Relaxed surfaces of Mg5Y6Si4 (Immm)

Miller indices refer to the conventional cell with roughly a = 4.1 Å, b = 3.8 Å, c = 46.5 Å. A slab's termination, or an adsorbate's site, needn't be the most stable one. Unless it was free, the lattice is the bulk crystal's, which may come from another functional.

A (001) slab (10 Mg, 8 Si and 12 Y atoms, net moment 1.1 μB), relaxed in r2SCAN with the first 23 atoms held:
30
Lattice="3.789 0 0 0 4.1755 0 0 0 59.551" pbc="T T F"
Mg 0 0 12.396
Mg 1.894 2.088 13.898
Y 0 0 15.907
Si 1.894 2.088 16.68
Si 0 2.088 18.205
Y 1.894 0 18.962
Y 0 2.088 21.237
Y 1.894 0 23.433
Y 0 2.088 25.74
Si 1.894 0 26.467
Si 0 0 28.001
Y 1.894 2.088 28.774
Mg 0 0 30.781
Mg 1.894 2.088 32.289
Mg 0 0 33.904
Mg 1.894 2.088 35.519
Mg 0 0 37.027
Y 1.894 2.088 39.034
Si 0 0 39.807
Si 1.894 0 41.341
Y 0 2.088 42.068
Y 1.894 0 44.376
Y 0 2.088 46.571
Mg 1.894 2.088 7.636
Mg 0 0 9.119
Mg 1.894 2.088 10.74
Y 1.894 0 48.847
Si 0 2.088 49.607
Si 1.894 2.088 51.186
Y 0 0 51.815

A (112) slab (40 Mg, 32 Si and 48 Y atoms, net moment 7.2 μB), relaxed in r2SCAN with the first 60 atoms held:
120
Lattice="5.6384 0 0 -0.546 46.5989 0 0 0 25.0789" pbc="T T F"
Si 3.365 16.423 10.436
Si 3.092 39.725 10.436
Y 0.546 17.19 10.529
Y 0.273 40.492 10.529
Si 4.911 6.538 10.65
Si 4.638 29.831 10.649
Y 2.092 7.26 10.737
Y 1.819 30.583 10.74
Mg 3.365 19.184 10.77
Mg 3.092 42.485 10.771
Y 4.911 9.55 11.015
Mg 0.546 20.676 10.951
Y 4.638 32.841 11.014
Mg 0.273 43.982 10.952
Mg 3.365 22.286 11.147
Mg 3.092 45.585 11.147
Mg 0.819 0.589 11.341
Y 2.092 11.73 11.279
Mg 0.546 23.896 11.342
Y 1.819 35.021 11.278
Mg 3.638 2.087 11.523
Mg 3.365 25.387 11.523
Y 4.911 13.989 11.553
Si 2.092 14.74 11.645
Y 4.638 37.312 11.556
Si 1.819 38.033 11.644
Y 0.819 4.079 11.765
Y 0.546 27.381 11.765
Si 3.638 4.847 11.858
Si 3.365 28.148 11.858
Si 0.819 16.085 13.221
Si 0.546 39.387 13.221
Y 3.638 16.852 13.314
Y 3.365 40.155 13.314
Si 2.365 6.2 13.435
Si 2.092 29.493 13.434
Y 5.184 6.922 13.523
Y 4.911 30.245 13.525
Mg 0.819 18.846 13.556
Mg 0.546 42.147 13.556
Mg 3.638 20.338 13.737
Mg 3.365 43.644 13.738
Y 2.365 9.213 13.801
Y 2.092 32.503 13.799
Mg 0.819 21.948 13.932
Mg 0.546 45.247 13.932
Mg 3.911 0.251 14.127
Y 5.184 11.392 14.065
Mg 3.638 23.558 14.128
Y 4.911 34.683 14.064
Mg 1.092 1.749 14.308
Y 2.365 13.651 14.339
Mg 0.819 25.049 14.308
Y 2.092 36.974 14.342
Si 5.184 14.402 14.43
Si 4.911 37.695 14.429
Y 3.911 3.741 14.55
Si 1.092 4.509 14.643
Y 3.638 27.043 14.55
Si 0.819 27.81 14.643
Si 0.355 16.724 7.579
Si 0.078 40.033 7.579
Y 3.132 17.479 7.744
Y 2.855 40.783 7.744
Si 1.951 6.841 7.825
Si 1.675 30.145 7.824
Y 4.732 7.605 7.965
Y 4.453 30.911 7.974
Mg 0.108 19.472 8.11
Mg -0.163 42.776 8.107
Mg 2.862 20.951 8.299
Mg 2.59 44.256 8.299
Y 1.867 9.771 8.385
Y 1.607 33.083 8.377
Mg -0.042 22.588 8.467
Mg -0.312 45.888 8.462
Y 4.693 12.042 8.642
Mg 3.095 0.9 8.7
Si 4.628 15.12 8.72
Mg 2.815 24.201 8.703
Y 4.416 35.361 8.663
Si 4.35 38.427 8.726
Y 1.812 14.355 8.765
Y 1.533 37.663 8.766
Mg 0.317 2.382 8.877
Mg 0.035 25.683 8.882
Si 0.237 28.529 8.944
Y 3.33 4.441 8.971
Si 0.515 5.223 8.951
Y 3.05 27.744 8.974
Si 3.947 15.704 16.135
Y 1.134 16.49 16.105
Si 3.669 39.011 16.127
Y 0.855 39.792 16.107
Mg 4.149 18.55 16.197
Mg 3.868 41.851 16.202
Y 2.651 6.57 16.313
Y 2.372 29.879 16.314
Si 5.473 5.806 16.353
Y 5.406 8.873 16.416
Mg 1.369 20.033 16.376
Si 5.194 29.114 16.359
Y 5.13 32.191 16.437
Mg 1.09 43.333 16.379
Mg 4.226 21.645 16.612
Mg 3.95 44.944 16.617
Y 2.577 11.151 16.702
Y 2.317 34.462 16.694
Mg 1.322 23.282 16.78
Mg 1.048 46.577 16.78
Mg 4.347 1.458 16.972
Mg 4.076 24.762 16.969
Y 5.369 13.322 17.105
Y 5.091 36.629 17.114
Y 1.329 3.45 17.335
Si 2.509 14.089 17.255
Y 1.052 26.755 17.335
Si 2.233 37.392 17.254
Si 4.106 4.201 17.499
Si 3.829 27.509 17.5

A (110) slab (40 Mg, 32 Si and 48 Y atoms, net moment 7.2 μB), relaxed in r2SCAN with the first 42 atoms held:
120
Lattice="5.6384 0 0 0 46.2598 0 0 0 26.5237" pbc="T T F"
Si 4.911 7.437 11.859
Y 2.092 8.164 11.859
Y 4.911 10.471 11.859
Y 2.092 12.667 11.859
Y 4.911 14.942 11.859
Si 2.092 15.699 11.859
Si 2.092 30.56 11.859
Y 4.911 31.317 11.859
Y 2.092 33.593 11.859
Y 4.911 35.788 11.859
Y 2.092 38.096 11.859
Si 4.911 38.822 11.859
Mg 3.638 0 13.262
Mg 0.819 1.615 13.262
Mg 3.638 3.123 13.262
Y 0.819 5.13 13.262
Si 3.638 5.903 13.262
Si 0.819 17.224 13.262
Y 3.638 17.997 13.262
Mg 0.819 20.006 13.262
Mg 3.638 21.508 13.262
Mg 0.819 23.13 13.262
Mg 3.638 24.752 13.262
Mg 0.819 26.254 13.262
Y 3.638 28.263 13.262
Si 0.819 29.035 13.262
Si 3.638 40.356 13.262
Y 0.819 41.13 13.262
Mg 3.638 43.137 13.262
Mg 0.819 44.645 13.262
Si 2.365 7.437 14.665
Y 5.184 8.164 14.665
Y 2.365 10.471 14.665
Y 5.184 12.667 14.665
Y 2.365 14.942 14.665
Si 5.184 15.699 14.665
Si 5.184 30.56 14.665
Y 2.365 31.317 14.665
Y 5.184 33.593 14.665
Y 2.365 35.788 14.665
Y 5.184 38.096 14.665
Si 2.365 38.822 14.665
Si 3.217 5.921 7.59
Si 3.217 40.339 7.59
Y 0.363 5.151 7.675
Y 0.363 41.109 7.675
Mg 2.917 0 7.853
Mg 0.14 1.633 7.866
Mg 2.981 3.117 7.857
Mg 2.981 43.143 7.857
Mg 0.14 44.626 7.866
Si 1.843 7.393 8.91
Si 1.843 38.867 8.91
Y 4.663 8.152 9.039
Si 4.768 15.725 9.016
Si 4.768 30.535 9.016
Y 4.663 38.108 9.039
Y 1.91 14.943 9.075
Y 1.91 31.317 9.075
Y 1.894 10.448 9.222
Y 4.711 12.741 9.211
Y 4.711 33.519 9.211
Y 1.894 35.812 9.222
Si 3.329 17.19 10.324
Si 3.329 29.069 10.324
Y 0.502 17.968 10.446
Y 0.502 28.291 10.446
Mg 0.907 0 10.511
Mg 0.768 3.146 10.497
Y 3.418 5.147 10.46
Si 0.586 5.919 10.46
Si 0.586 40.341 10.46
Y 3.418 41.112 10.46
Mg 0.768 43.113 10.497
Mg 3.688 1.618 10.556
Mg 3.114 20.018 10.61
Mg 0.239 21.501 10.621
Mg 3.001 23.13 10.572
Mg 0.239 24.758 10.621
Mg 3.114 26.242 10.61
Mg 3.688 44.642 10.556
Mg 4.21 1.626 15.906
Mg 1.333 3.11 15.919
Mg 1.333 43.15 15.919
Mg 4.21 44.634 15.906
Mg 1.45 0 15.958
Mg 3.68 19.98 16.025
Mg 0.763 21.508 15.965
Mg 3.544 23.13 16.006
Mg 0.763 24.752 15.965
Mg 3.68 26.28 16.025
Y 3.949 5.158 16.081
Si 3.866 17.205 16.064
Y 1.036 17.976 16.063
Y 1.036 28.284 16.063
Si 3.866 29.054 16.064
Y 3.949 41.102 16.081
Si 1.124 5.932 16.192
Si 1.124 40.328 16.192
Y 5.399 10.376 17.304
Y 2.56 12.659 17.32
Y 2.56 33.6 17.32
Y 5.399 35.883 17.304
Si 5.325 7.401 17.506
Y 2.542 8.178 17.457
Y 5.424 14.969 17.486
Y 5.424 31.29 17.486
Y 2.542 38.082 17.457
Si 5.325 38.859 17.506
Si 2.605 15.727 17.621
Si 2.605 30.533 17.621
Mg 1.474 20.01 18.658
Mg 4.314 21.494 18.65
Mg 1.536 23.13 18.663
Mg 4.314 24.766 18.65
Mg 1.474 26.25 18.658
Y 4.087 17.975 18.847
Y 4.087 28.285 18.847
Si 1.233 17.2 18.934
Si 1.233 29.059 18.934

A (114) slab (40 Mg, 32 Si and 48 Y atoms, net moment 7.8 μB), relaxed in r2SCAN with the first 46 atoms held:
120
Lattice="5.6384 0 0 -1.0919 47.6019 0 0 0 25.8266" pbc="T T F"
Y 5.184 5.618 10.938
Y 1.819 29.442 10.944
Mg 1.092 0.389 11.113
Mg 3.365 24.191 11.113
Y 2.365 7.861 11.482
Y 4.638 31.653 11.48
Y 3.911 2.339 11.586
Y 0.546 26.143 11.587
Si 0.819 14.754 11.711
Si 3.092 38.557 11.712
Si 1.092 3.09 11.769
Si 3.365 26.894 11.769
Y 3.638 15.505 11.893
Y 0.273 39.309 11.894
Y 5.184 9.994 12
Y 1.819 33.787 11.998
Mg 0.819 17.457 12.367
Mg 3.092 41.259 12.367
Y 2.365 12.205 12.537
Y 4.638 36.029 12.542
Si 5.184 12.941 12.715
Mg 3.638 18.917 12.721
Si 1.819 36.735 12.713
Mg 0.273 42.725 12.723
Mg 0.819 20.493 13.104
Mg 3.092 44.294 13.104
Si 5.457 4.25 13.494
Mg 3.638 22.069 13.486
Si 2.092 28.045 13.492
Mg 0.273 45.863 13.484
Y 2.638 4.957 13.665
Y 4.911 28.78 13.671
Mg 0.819 23.529 13.84
Mg 3.092 47.329 13.84
Y 5.457 7.199 14.209
Y 2.092 30.992 14.207
Y 1.365 1.677 14.313
Y 3.638 25.481 14.314
Si 3.911 14.092 14.438
Si 0.546 37.895 14.439
Si 4.184 2.429 14.496
Si 0.819 26.232 14.496
Y 1.092 14.843 14.62
Y 3.365 38.647 14.621
Y 2.638 9.333 14.727
Y -0.727 33.125 14.725
Si 5.021 5.552 7.995
Si 1.656 29.356 7.995
Y 2.164 6.293 8.225
Mg -0.277 21.798 8.178
Y 4.437 30.101 8.239
Mg 1.998 45.599 8.179
Mg 2.641 23.378 8.31
Mg -0.72 47.179 8.309
Mg 3.305 0.98 8.599
Mg -0.064 24.78 8.603
Y 0.753 3.039 8.859
Si 3.583 3.814 8.925
Y 4.946 8.392 8.896
Si 3.462 15.375 8.902
Y 3.023 26.841 8.862
Si 0.216 27.62 8.915
Y 1.601 32.208 8.885
Si 0.09 39.188 8.905
Y 0.601 16.114 9.167
Y 2.867 39.92 9.168
Y 2.143 10.605 9.413
Y 4.421 34.424 9.437
Y 4.91 12.892 9.811
Mg 3.245 18.025 9.759
Y 1.537 36.7 9.813
Mg -0.123 41.832 9.761
Si 2.084 13.658 9.855
Si 4.349 37.468 9.86
Mg 0.398 19.464 10.144
Mg 2.669 43.27 10.149
Mg 3.218 21.068 10.364
Mg -0.149 44.871 10.365
Si 2.365 4.914 10.76
Si 4.644 28.698 10.758
Mg 0.564 22.711 10.944
Mg 2.834 46.512 10.943
Mg 3.881 16.803 14.967
Mg 0.524 40.608 14.964
Y -0.159 11.54 15.264
Y 2.113 35.355 15.274
Mg 1.076 18.296 15.415
Mg 3.361 42.096 15.414
Si 2.644 12.292 15.453
Si -0.716 36.086 15.456
Mg 4.006 19.915 15.755
Mg 0.653 43.716 15.752
Mg 1.193 21.478 16.125
Mg 3.477 45.276 16.122
Si 2.919 3.518 16.347
Y 0.096 4.279 16.399
Mg 3.989 22.951 16.442
Si -0.456 27.324 16.352
Y 2.359 28.087 16.401
Mg 0.633 46.748 16.444
Y 2.855 6.559 16.768
Y -0.515 30.366 16.792
Y 4.399 1.057 17.035
Y 1.025 24.861 17.036
Si 1.538 1.792 17.292
Y 0.033 8.777 17.32
Si 1.412 13.366 17.29
Si 3.802 25.601 17.295
Y 2.3 32.578 17.328
Si 3.682 37.17 17.286
Y 4.235 14.173 17.356
Y 0.866 37.978 17.363
Mg 1.586 16.165 17.638
Mg 3.847 39.966 17.645
Mg 4.424 17.517 17.783
Mg 1.046 41.321 17.785
Y 2.832 10.889 17.966
Y -0.537 34.701 17.994
Si -0.027 11.632 18.204
Si 2.242 35.437 18.207
